Relaxed crystal structures

PbOsO3 (Fd-3m), relaxed in r2SCAN+rVV10:
{"group": "Fd-3m", "origin": 2, "cell": {"a": 10.308}, "sites": [["Pb", "16c", 0, 0, 0], ["Os", "16d", 0.5, 0.5, 0.5], ["O", "48f", 0.4303, 0.125, 0.125]]}

PbZnO3 (R-3), relaxed in r2SCAN+rVV10:
{"group": "R-3", "cell": {"a": 5.448, "c": 14.17}, "sites": [["Zn", "6c", 0, 0, 0.3599], ["Pb", "6c", 0, 0, 0.1406], ["O", "18f", 0.2931, -0.0092, 0.252]]}

AcTiO3 (Pm-3m), relaxed in r2SCAN+rVV10:
{"group": "Pm-3m", "cell": {"a": 3.983}, "sites": [["Ac", "1a", 0, 0, 0], ["Ti", "1b", 0.5, 0.5, 0.5], ["O", "3c", 0, 0.5, 0.5]]}

YCoO3 (Pnma), relaxed in r2SCAN+rVV10:
{"group": "Pnma", "cell": {"a": 5.397, "b": 7.34, "c": 5.115}, "sites": [["Y", "4c", 0.0695, 0.25, 0.4816], ["Co", "4a", 0, 0, 0], ["O", "4c", 0.4748, 0.25, 0.5962], ["O", "8d", 0.2, 0.5485, 0.6943]]}
